Relaxed structures: amorphous Hf0.8Ho0.2O1.63N0.18 on GaN

The learned potential PET-MAD made the insulator by melting and quenching. DFT then relaxed each cell, the stacks only partly.

A periodic stack with two interfaces, and hydrogen caps where the channel is cut (Ga120H18Hf32Ho8N128O73), relaxed in r2SCAN:
379
Lattice="9.5674 5.5237 0 -9.5674 5.5237 0 0 0 45.3658" pbc="T T T"
Ga -9.534 5.512 0
Ga -4.736 2.793 0.083
Ga -3.18 5.535 0.08
Ga 0.065 5.523 0.117
Ga 1.632 8.309 0.11
N -3.139 1.831 0.593
N 0.03 1.843 0.608
N -7.925 4.64 0.642
N 1.678 4.599 0.644
N 4.817 4.591 0.625
N -6.369 7.365 0.621
N -3.185 7.392 0.617
N 3.232 7.35 0.641
N -1.55 10.103 0.615
N -4.776 4.628 0.688
N -1.567 4.614 0.658
N 0.042 7.372 0.684
Ga -3.176 1.835 2.568
Ga 0.004 1.843 2.571
Ga 3.191 1.842 2.574
Ga -7.964 4.617 2.594
Ga -4.79 4.611 2.615
Ga -1.594 4.599 2.602
Ga 1.616 4.6 2.59
Ga 4.785 4.601 2.569
Ga -3.191 7.377 2.578
Ga 0 7.37 2.614
Ga 3.194 7.353 2.594
Ga -1.59 10.122 2.571
N 0 0 3.237
N -4.784 2.762 3.237
N -1.595 2.762 3.237
N 1.595 2.762 3.237
N 4.784 2.762 3.237
N -6.378 5.524 3.237
N -3.189 5.524 3.237
N 0 5.524 3.237
N 3.189 5.524 3.237
N 6.378 5.524 3.237
N -1.595 8.286 3.237
N 1.595 8.286 3.237
Ga 0 0 5.194
Ga -4.784 2.762 5.194
Ga -1.595 2.762 5.194
Ga 1.595 2.762 5.194
Ga 4.784 2.762 5.194
Ga -6.378 5.524 5.194
Ga -3.189 5.524 5.194
Ga 0 5.524 5.194
Ga 3.189 5.524 5.194
Ga 6.378 5.524 5.194
Ga -1.595 8.286 5.194
Ga 1.595 8.286 5.194
N -3.189 1.841 5.834
N 0 1.841 5.834
N 3.189 1.841 5.834
N -7.973 4.603 5.834
N -4.784 4.603 5.834
N -1.595 4.603 5.834
N 1.595 4.603 5.834
N 4.784 4.603 5.834
N 7.973 4.603 5.834
N -3.189 7.365 5.834
N 0 7.365 5.834
N 3.189 7.365 5.834
Ga -3.189 1.841 7.791
Ga 0 1.841 7.791
Ga 3.189 1.841 7.791
Ga -7.973 4.603 7.791
Ga -4.784 4.603 7.791
Ga -1.595 4.603 7.791
Ga 1.595 4.603 7.791
Ga 4.784 4.603 7.791
Ga 7.973 4.603 7.791
Ga -3.189 7.365 7.791
Ga 0 7.365 7.791
Ga 3.189 7.365 7.791
N 0 0 8.432
N -4.784 2.762 8.432
N -1.595 2.762 8.432
N 1.595 2.762 8.432
N 4.784 2.762 8.432
N -6.378 5.524 8.432
N -3.189 5.524 8.432
N 0 5.524 8.432
N 3.189 5.524 8.432
N 6.378 5.524 8.432
N -1.595 8.286 8.432
N 1.595 8.286 8.432
Ga 0 0 10.389
Ga -4.784 2.762 10.389
Ga -1.595 2.762 10.389
Ga 1.595 2.762 10.389
Ga 4.784 2.762 10.389
Ga -6.378 5.524 10.389
Ga -3.189 5.524 10.389
Ga 0 5.524 10.389
Ga 3.189 5.524 10.389
Ga 6.378 5.524 10.389
Ga -1.595 8.286 10.389
Ga 1.595 8.286 10.389
N -3.189 1.841 11.029
N 0 1.841 11.029
N 3.189 1.841 11.029
N -7.973 4.603 11.029
N -4.784 4.603 11.029
N -1.595 4.603 11.029
N 1.595 4.603 11.029
N 4.784 4.603 11.029
N 7.973 4.603 11.029
N -3.189 7.365 11.029
N 0 7.365 11.029
N 3.189 7.365 11.029
H -3.189 1.841 12.049
H 0 1.841 12.049
H 3.189 1.841 12.049
H -7.973 4.603 12.049
H -1.595 4.603 12.049
H 4.784 4.603 12.049
H -3.189 7.365 12.049
H 0 7.365 12.049
H 3.189 7.365 12.049
H -3.189 1.841 16.009
H 0 1.841 16.009
H 3.189 1.841 16.009
H -7.973 4.603 16.009
H -1.595 4.603 16.009
H 4.784 4.603 16.009
H -3.189 7.365 16.009
H 0 7.365 16.009
H 3.189 7.365 16.009
N -3.189 1.841 17.029
N 0 1.841 17.029
N 3.189 1.841 17.029
N -7.973 4.603 17.029
N -4.784 4.603 17.029
N -1.595 4.603 17.029
N 1.595 4.603 17.029
N 4.784 4.603 17.029
N 7.973 4.603 17.029
N -3.189 7.365 17.029
N 0 7.365 17.029
N 3.189 7.365 17.029
Ga 0 0 17.669
Ga -4.784 2.762 17.669
Ga -1.595 2.762 17.669
Ga 1.595 2.762 17.669
Ga 4.784 2.762 17.669
Ga -6.378 5.524 17.669
Ga -3.189 5.524 17.669
Ga 0 5.524 17.669
Ga 3.189 5.524 17.669
Ga 6.378 5.524 17.669
Ga -1.595 8.286 17.669
Ga 1.595 8.286 17.669
N 0 0 19.626
N -4.784 2.762 19.626
N -1.595 2.762 19.626
N 1.595 2.762 19.626
N 4.784 2.762 19.626
N -6.378 5.524 19.626
N -3.189 5.524 19.626
N 0 5.524 19.626
N 3.189 5.524 19.626
N 6.378 5.524 19.626
N -1.595 8.286 19.626
N 1.595 8.286 19.626
Ga -3.189 1.841 20.266
Ga 0 1.841 20.266
Ga 3.189 1.841 20.266
Ga -7.973 4.603 20.266
Ga -4.784 4.603 20.266
Ga -1.595 4.603 20.266
Ga 1.595 4.603 20.266
Ga 4.784 4.603 20.266
Ga 7.973 4.603 20.266
Ga -3.189 7.365 20.266
Ga 0 7.365 20.266
Ga 3.189 7.365 20.266
N -3.189 1.841 22.223
N 0 1.841 22.223
N 3.189 1.841 22.223
N -7.973 4.603 22.223
N -4.784 4.603 22.223
N -1.595 4.603 22.223
N 1.595 4.603 22.223
N 4.784 4.603 22.223
N 7.973 4.603 22.223
N -3.189 7.365 22.223
N 0 7.365 22.223
N 3.189 7.365 22.223
Ga 0 0 22.863
Ga -4.784 2.762 22.863
Ga -1.595 2.762 22.863
Ga 1.595 2.762 22.863
Ga 4.784 2.762 22.863
Ga -6.378 5.524 22.863
Ga -3.189 5.524 22.863
Ga 0 5.524 22.863
Ga 3.189 5.524 22.863
Ga 6.378 5.524 22.863
Ga -1.595 8.286 22.863
Ga 1.595 8.286 22.863
N 0 0 24.82
N -4.784 2.762 24.82
N -1.595 2.762 24.82
N 1.595 2.762 24.82
N 4.784 2.762 24.82
N -6.378 5.524 24.82
N -3.189 5.524 24.82
N 0 5.524 24.82
N 3.189 5.524 24.82
N 6.378 5.524 24.82
N -1.595 8.286 24.82
N 1.595 8.286 24.82
Ga 1.583 4.605 25.444
Ga -3.198 1.846 25.489
Ga 0 1.838 25.451
Ga -4.79 4.599 25.479
Ga -1.597 4.604 25.477
Ga 4.78 4.597 25.458
Ga 7.97 4.608 25.48
Ga -6.375 7.362 25.486
Ga -3.194 7.36 25.466
Ga -0.001 7.366 25.463
Ga 3.184 7.377 25.455
Ga 1.591 10.126 25.477
N -0.004 1.833 27.376
N -4.828 4.585 27.43
N -1.622 4.598 27.433
N 1.541 4.618 27.381
N 4.738 4.592 27.404
N 7.925 4.614 27.448
N -3.22 7.347 27.409
N -0.039 7.367 27.415
N 3.145 7.391 27.388
N 1.56 10.115 27.424
N -6.387 7.358 27.466
N 6.336 7.378 27.485
Ga -1.579 2.736 28.04
Ga 1.569 2.779 28.007
Ga 3.135 5.543 27.952
Ga -1.638 8.274 28.029
Ga 4.781 2.761 28.093
Ga -6.422 5.501 28.083
Ga -3.243 5.512 28.073
Ga -0.038 5.538 28.056
Ga 6.316 5.524 28.057
Ga 9.546 5.524 28.086
Ga 1.544 8.278 28.07
Ga 4.714 8.29 28.114
O 1.547 2.97 29.849
O 2.973 5.661 29.776
O 0.047 0.2 29.879
O -1.332 2.767 29.882
O -6.388 5.349 29.936
O -3.277 5.324 29.893
O 5.994 5.44 29.921
O -4.547 8.261 29.943
O -1.674 8.288 29.885
O 1.398 8.297 29.936
O -0.075 5.628 29.957
O 4.367 8.114 29.982
Hf -1.88 4.42 30.918
Hf 0.304 1.734 31.063
Hf 6.436 3.747 31.053
Hf 1.519 4.66 31.091
Hf 4.403 6.297 31.058
Hf 2.939 9.224 31.119
Hf -0.155 7.631 31.245
Ho -5.529 6.827 31.416
O 3.346 4.672 31.997
O 2.068 1.617 32.105
N 0.076 3.675 32.176
O -1.486 6.184 32.2
O 1.17 6.353 32.242
O -1.411 8.981 32.239
O 1.306 8.979 32.413
N -2.717 3.405 32.542
O -5.542 4.862 32.463
O 5.74 5.477 32.452
O 3.633 7.687 32.47
O -4.114 8.277 32.581
O -0.366 0.733 32.786
Ho 7.192 6.78 33.635
Hf -1.193 4.52 33.685
Hf -4.281 3.959 33.808
Hf 4.29 4.436 33.824
Hf 1.992 7.317 33.806
Hf -0.193 9.939 33.81
Ho -2.431 7.601 33.902
Ho 1.168 1.975 34.152
O -0.1 7.917 34.304
N -3.067 5.486 34.388
O 2.954 3.117 34.508
O 3.159 5.91 34.563
N 7.593 4.762 34.679
O -0.804 2.841 34.839
O -8.142 5.341 34.787
O 5.799 7.637 34.943
O -0.197 5.419 35.17
O 5.207 3.655 35.465
O 2.058 8.096 35.832
N -4.981 4.135 35.854
Hf -6.898 4.651 36.206
O -2.443 7.506 36.206
Hf -3.695 5.729 36.426
O -5.694 6.524 36.383
O 1.336 2.639 36.518
Ho -0.25 7.297 36.496
Hf 3.476 2.939 36.565
Hf -0.217 3.956 36.621
Hf 6.918 4.224 36.554
O -0.583 9.43 36.839
Hf -3.798 2.571 36.925
N -2.381 4.107 37.006
O 3.69 4.937 37.301
O 0.906 5.573 37.376
O 6.448 6.067 37.363
Hf 2.67 6.632 37.442
O -7.62 5.165 38.014
O 3.947 8.14 37.982
O 5.418 3.218 38.136
O 1.075 7.921 38.402
O 2.857 2.719 38.633
O -3.736 5.87 38.59
O -0.499 0.709 38.683
O -0.299 3.536 38.702
O -1.258 6.307 38.699
Hf 0.103 9.813 38.713
Hf 0.989 2.038 39.043
O -3.049 2.564 39.106
Hf -2.227 4.446 39.144
O -1.917 9.558 39.105
Hf 3.955 4.304 39.316
O 2.586 5.856 39.38
Hf -2.889 7.695 39.435
Hf 7.039 6.172 39.463
Ho -6.336 4.221 39.607
Hf 0.539 6.406 39.759
O 5.361 5.387 40.406
O 1.185 9.683 40.453
O -0.966 7.56 40.819
N 1.277 1.812 41.018
O 0.03 4.846 41.018
O -5.64 5.807 40.964
O -3.959 8.266 40.962
O -2.937 4.891 41.051
O 7.985 6.348 41.182
O 4.064 8.618 41.208
O 3.199 3.805 41.256
O 1.545 6.857 41.568
Hf -6.454 7.295 42.061
Hf 5.096 4.375 42.322
Hf -4.572 4.642 42.335
Ho 0.112 8.996 42.273
Hf -0.291 1.569 42.413
Hf 1.579 4.701 42.359
Ho -1.486 6.004 42.415
Hf 3.169 7.505 42.613
N 3.388 5.561 43.305
O 1.626 2.821 43.435
O 4.506 2.789 43.449
O -6.123 5.712 43.446
O -1.341 2.833 43.483
O 6.375 5.162 43.52
O -1.339 7.95 43.526
O 0.079 10.975 43.478
O -4.882 3.013 43.625
O -3.237 5.471 43.612
O 1.763 8.475 43.629
O 0.236 5.401 43.659
Ga -1.557 2.794 45.296
Ga 1.624 2.773 45.345
Ga -6.334 5.541 45.307
Ga 3.268 5.516 45.269
Ga 6.422 5.491 45.317
Ga -4.791 8.28 45.314
Ga -1.559 8.254 45.318

A periodic stack with two interfaces, and hydrogen caps where the channel is cut (Ga120H18Hf32Ho8N128O73), relaxed in r2SCAN:
379
Lattice="9.5674 5.5237 0 -9.5674 5.5237 0 0 0 45.0754" pbc="T T T"
Ga -3.213 5.525 0.004
Ga 0.005 5.514 0.004
Ga 6.418 5.474 0.022
Ga 3.204 5.56 0.047
Ga -1.579 8.286 0.002
Ga -0.036 0.031 0.114
Ga 4.722 2.796 0.086
N 3.127 1.841 0.629
N -0.054 1.894 0.631
N -4.819 4.614 0.612
N -1.616 4.637 0.636
N 1.606 4.622 0.639
N -0.009 7.348 0.646
N -3.212 7.384 0.589
N 3.172 7.407 0.613
N 6.374 7.36 0.574
N 1.565 10.13 0.634
N 4.793 4.625 0.68
N -1.582 10.1 0.7
Ga -3.186 1.844 2.56
Ga 3.171 1.835 2.573
Ga -0.007 1.859 2.584
Ga -7.969 4.601 2.583
Ga -4.795 4.606 2.572
Ga -1.596 4.606 2.587
Ga 1.596 4.601 2.586
Ga 4.786 4.607 2.615
Ga -3.189 7.367 2.58
Ga 0.003 7.363 2.587
Ga 3.186 7.375 2.579
Ga -1.593 10.121 2.625
N 0 0 3.237
N -4.784 2.762 3.237
N -1.595 2.762 3.237
N 1.595 2.762 3.237
N 4.784 2.762 3.237
N -6.378 5.524 3.237
N -3.189 5.524 3.237
N 0 5.524 3.237
N 3.189 5.524 3.237
N 6.378 5.524 3.237
N -1.595 8.286 3.237
N 1.595 8.286 3.237
Ga 0 0 5.194
Ga -4.784 2.762 5.194
Ga -1.595 2.762 5.194
Ga 1.595 2.762 5.194
Ga 4.784 2.762 5.194
Ga -6.378 5.524 5.194
Ga -3.189 5.524 5.194
Ga 0 5.524 5.194
Ga 3.189 5.524 5.194
Ga 6.378 5.524 5.194
Ga -1.595 8.286 5.194
Ga 1.595 8.286 5.194
N -3.189 1.841 5.834
N 0 1.841 5.834
N 3.189 1.841 5.834
N -7.973 4.603 5.834
N -4.784 4.603 5.834
N -1.595 4.603 5.834
N 1.595 4.603 5.834
N 4.784 4.603 5.834
N 7.973 4.603 5.834
N -3.189 7.365 5.834
N 0 7.365 5.834
N 3.189 7.365 5.834
Ga -3.189 1.841 7.791
Ga 0 1.841 7.791
Ga 3.189 1.841 7.791
Ga -7.973 4.603 7.791
Ga -4.784 4.603 7.791
Ga -1.595 4.603 7.791
Ga 1.595 4.603 7.791
Ga 4.784 4.603 7.791
Ga 7.973 4.603 7.791
Ga -3.189 7.365 7.791
Ga 0 7.365 7.791
Ga 3.189 7.365 7.791
N 0 0 8.432
N -4.784 2.762 8.432
N -1.595 2.762 8.432
N 1.595 2.762 8.432
N 4.784 2.762 8.432
N -6.378 5.524 8.432
N -3.189 5.524 8.432
N 0 5.524 8.432
N 3.189 5.524 8.432
N 6.378 5.524 8.432
N -1.595 8.286 8.432
N 1.595 8.286 8.432
Ga 0 0 10.389
Ga -4.784 2.762 10.389
Ga -1.595 2.762 10.389
Ga 1.595 2.762 10.389
Ga 4.784 2.762 10.389
Ga -6.378 5.524 10.389
Ga -3.189 5.524 10.389
Ga 0 5.524 10.389
Ga 3.189 5.524 10.389
Ga 6.378 5.524 10.389
Ga -1.595 8.286 10.389
Ga 1.595 8.286 10.389
N -3.189 1.841 11.029
N 0 1.841 11.029
N 3.189 1.841 11.029
N -7.973 4.603 11.029
N -4.784 4.603 11.029
N -1.595 4.603 11.029
N 1.595 4.603 11.029
N 4.784 4.603 11.029
N 7.973 4.603 11.029
N -3.189 7.365 11.029
N 0 7.365 11.029
N 3.189 7.365 11.029
H -3.189 1.841 12.049
H 0 1.841 12.049
H 3.189 1.841 12.049
H -7.973 4.603 12.049
H -1.595 4.603 12.049
H 4.784 4.603 12.049
H -3.189 7.365 12.049
H 0 7.365 12.049
H 3.189 7.365 12.049
H -3.189 1.841 16.009
H 0 1.841 16.009
H 3.189 1.841 16.009
H -7.973 4.603 16.009
H -1.595 4.603 16.009
H 4.784 4.603 16.009
H -3.189 7.365 16.009
H 0 7.365 16.009
H 3.189 7.365 16.009
N -3.189 1.841 17.029
N 0 1.841 17.029
N 3.189 1.841 17.029
N -7.973 4.603 17.029
N -4.784 4.603 17.029
N -1.595 4.603 17.029
N 1.595 4.603 17.029
N 4.784 4.603 17.029
N 7.973 4.603 17.029
N -3.189 7.365 17.029
N 0 7.365 17.029
N 3.189 7.365 17.029
Ga 0 0 17.669
Ga -4.784 2.762 17.669
Ga -1.595 2.762 17.669
Ga 1.595 2.762 17.669
Ga 4.784 2.762 17.669
Ga -6.378 5.524 17.669
Ga -3.189 5.524 17.669
Ga 0 5.524 17.669
Ga 3.189 5.524 17.669
Ga 6.378 5.524 17.669
Ga -1.595 8.286 17.669
Ga 1.595 8.286 17.669
N 0 0 19.626
N -4.784 2.762 19.626
N -1.595 2.762 19.626
N 1.595 2.762 19.626
N 4.784 2.762 19.626
N -6.378 5.524 19.626
N -3.189 5.524 19.626
N 0 5.524 19.626
N 3.189 5.524 19.626
N 6.378 5.524 19.626
N -1.595 8.286 19.626
N 1.595 8.286 19.626
Ga -3.189 1.841 20.266
Ga 0 1.841 20.266
Ga 3.189 1.841 20.266
Ga -7.973 4.603 20.266
Ga -4.784 4.603 20.266
Ga -1.595 4.603 20.266
Ga 1.595 4.603 20.266
Ga 4.784 4.603 20.266
Ga 7.973 4.603 20.266
Ga -3.189 7.365 20.266
Ga 0 7.365 20.266
Ga 3.189 7.365 20.266
N -3.189 1.841 22.223
N 0 1.841 22.223
N 3.189 1.841 22.223
N -7.973 4.603 22.223
N -4.784 4.603 22.223
N -1.595 4.603 22.223
N 1.595 4.603 22.223
N 4.784 4.603 22.223
N 7.973 4.603 22.223
N -3.189 7.365 22.223
N 0 7.365 22.223
N 3.189 7.365 22.223
Ga 0 0 22.863
Ga -4.784 2.762 22.863
Ga -1.595 2.762 22.863
Ga 1.595 2.762 22.863
Ga 4.784 2.762 22.863
Ga -6.378 5.524 22.863
Ga -3.189 5.524 22.863
Ga 0 5.524 22.863
Ga 3.189 5.524 22.863
Ga 6.378 5.524 22.863
Ga -1.595 8.286 22.863
Ga 1.595 8.286 22.863
N 0 0 24.82
N -4.784 2.762 24.82
N -1.595 2.762 24.82
N 1.595 2.762 24.82
N 4.784 2.762 24.82
N -6.378 5.524 24.82
N -3.189 5.524 24.82
N 0 5.524 24.82
N 3.189 5.524 24.82
N 6.378 5.524 24.82
N -1.595 8.286 24.82
N 1.595 8.286 24.82
Ga -3.196 7.369 25.444
Ga -3.183 1.841 25.474
Ga 3.174 1.839 25.483
Ga 0.003 1.857 25.471
Ga -7.964 4.605 25.45
Ga -4.783 4.604 25.461
Ga -1.587 4.594 25.495
Ga 1.593 4.595 25.518
Ga 4.788 4.598 25.479
Ga 7.971 4.607 25.454
Ga 0.007 7.355 25.459
Ga 3.197 7.353 25.486
N -0.005 1.866 27.405
N -7.945 4.604 27.386
N -4.754 4.599 27.411
N 4.821 4.562 27.428
N -6.421 7.339 27.426
N 0.021 7.344 27.402
N 6.386 7.347 27.424
N -3.198 7.377 27.387
N -1.578 10.13 27.41
N -1.585 4.573 27.475
N 1.589 4.584 27.491
N 3.233 7.323 27.465
Ga 0.03 0.034 27.945
Ga -4.755 2.763 28.043
Ga -3.165 5.552 28.016
Ga -4.826 8.233 28.042
Ga -1.591 8.268 27.965
Ga 1.638 8.273 28.023
Ga -1.596 2.716 28.141
Ga -6.356 5.495 28.069
Ga -0.004 5.526 28.119
Ga 3.232 5.458 28.136
Ga 6.398 5.513 28.065
Ga 1.566 2.728 28.216
O 0.028 0.061 29.814
O -1.467 8.26 29.824
O 1.633 8.506 29.822
O -4.473 2.954 29.909
O 3.327 5.099 29.922
O -6.069 5.458 29.914
O 6.332 5.56 29.946
O -3.089 5.791 29.858
O -5.044 8.035 29.885
O -1.646 2.368 29.973
O -0.078 5.607 30.01
N 1.435 2.561 30.129
Hf 0.057 9.244 30.625
Hf -4.348 4.699 31.02
Ho 5.276 4.067 31.137
Ho 1.622 4.679 31.067
Hf -6.464 7.154 31.08
Hf -0.196 1.583 31.226
Hf 6.065 7.191 31.177
Hf -1.542 6.401 31.266
O -2.431 4.718 31.947
O -0.031 7.785 32.019
O 4.658 6.1 32.056
O -2.827 7.802 32.1
O -5.225 5.938 32.271
O -0.486 10.385 32.318
O 1.558 1.093 32.446
O -1.932 1.751 32.449
O -4.214 3.205 32.622
O 0.128 3.308 32.639
N 3.409 3.221 32.66
O 2.079 5.604 33.048
O 6.064 4.513 33.254
O -0.786 6.009 33.379
Hf -1.842 9.019 33.383
O 2.477 8.67 33.514
Hf -1.952 3.508 33.574
Hf 4.041 5.189 33.738
Hf 1.07 7.222 33.654
Hf 1.683 2.827 33.853
Ho -8.28 4.934 33.92
Ho -4.458 6.779 34.106
Hf -5.093 3.36 34.474
O -0.094 8.838 34.501
O -6.044 5.136 34.803
N -3.157 4.982 34.851
O 3.852 6.978 34.937
O -2.625 7.807 34.867
O -3.033 2.309 35.139
O 1.434 1.284 35.164
O -0.769 3.876 35.216
Hf -1.553 6.199 35.222
O 2.394 3.988 35.412
O 4.939 4.815 35.518
O 0.803 6.54 35.631
O -5.406 7.405 35.961
O -4.735 3.295 36.59
Hf -6.76 5.935 36.561
Hf 5.138 6.589 36.62
Hf -2.539 3.697 36.768
Ho 0.615 4.447 36.813
O 1.78 9.697 36.759
Hf 3.982 3.635 36.854
Hf 1.636 7.685 37.086
O -1.336 5.585 37.167
O -0.759 2.999 37.863
O 5.259 4.872 37.889
N 3.454 7.035 37.931
O -3.165 1.948 38.032
O 2.378 4.075 38.12
O -5.595 5.335 38.059
O 1.578 0.985 38.241
O 0.099 8.416 38.189
O 0.942 6.108 38.324
O -2.733 7.506 38.446
O -3.322 4.535 38.52
O 4.098 2.376 38.606
O 8.549 5.434 38.646
Hf -5.133 3.361 38.686
Hf 0.777 10.188 38.91
Hf -0.926 6.797 38.999
Hf -4.191 6.331 39.137
Hf -1.494 1.737 39.223
Hf 2.144 2.522 39.415
O 2.58 9.243 39.474
Ho 6.148 3.899 39.559
Hf 2.679 5.807 39.558
O 0.317 2.022 40.522
O 4.825 8.035 40.629
O -2.02 3.08 40.71
O 1.6 4.218 40.66
N 4.178 4.814 40.655
N -0.835 5.654 40.709
O -1.03 8.445 40.666
O -4.691 5.067 40.829
O 7.083 5.567 40.782
O -3.896 7.579 40.787
O 1.815 7.026 40.917
O 0.749 10.401 41.01
O 3.007 1.864 41.101
Hf -0.282 3.893 41.704
Ho 2.822 8.975 41.661
Hf -3.438 3.779 41.92
Ho 5.253 6.228 41.956
Hf -0.004 7.105 42.007
Hf -1.285 10.042 42.071
Hf 1.369 0.986 42.215
Hf 3.063 3.909 42.196
Hf -4.863 6.618 42.239
O -4.739 2.76 43.144
N 1.328 2.901 43.083
N -6.574 5.532 43.054
O -1.788 3.221 43.163
O -3.462 5.493 43.198
O 0.029 5.476 43.219
O 1.434 8.217 43.189
O -1.335 8.328 43.227
O -0.144 0.153 43.321
O 4.464 2.813 43.296
O 6.664 5.195 43.287
O 3.478 5.508 43.289
Ga -4.797 2.777 45.047
Ga -1.625 2.82 44.987
Ga 1.534 2.799 44.986
Ga -6.438 5.519 44.968
Ga 1.549 8.298 45.025
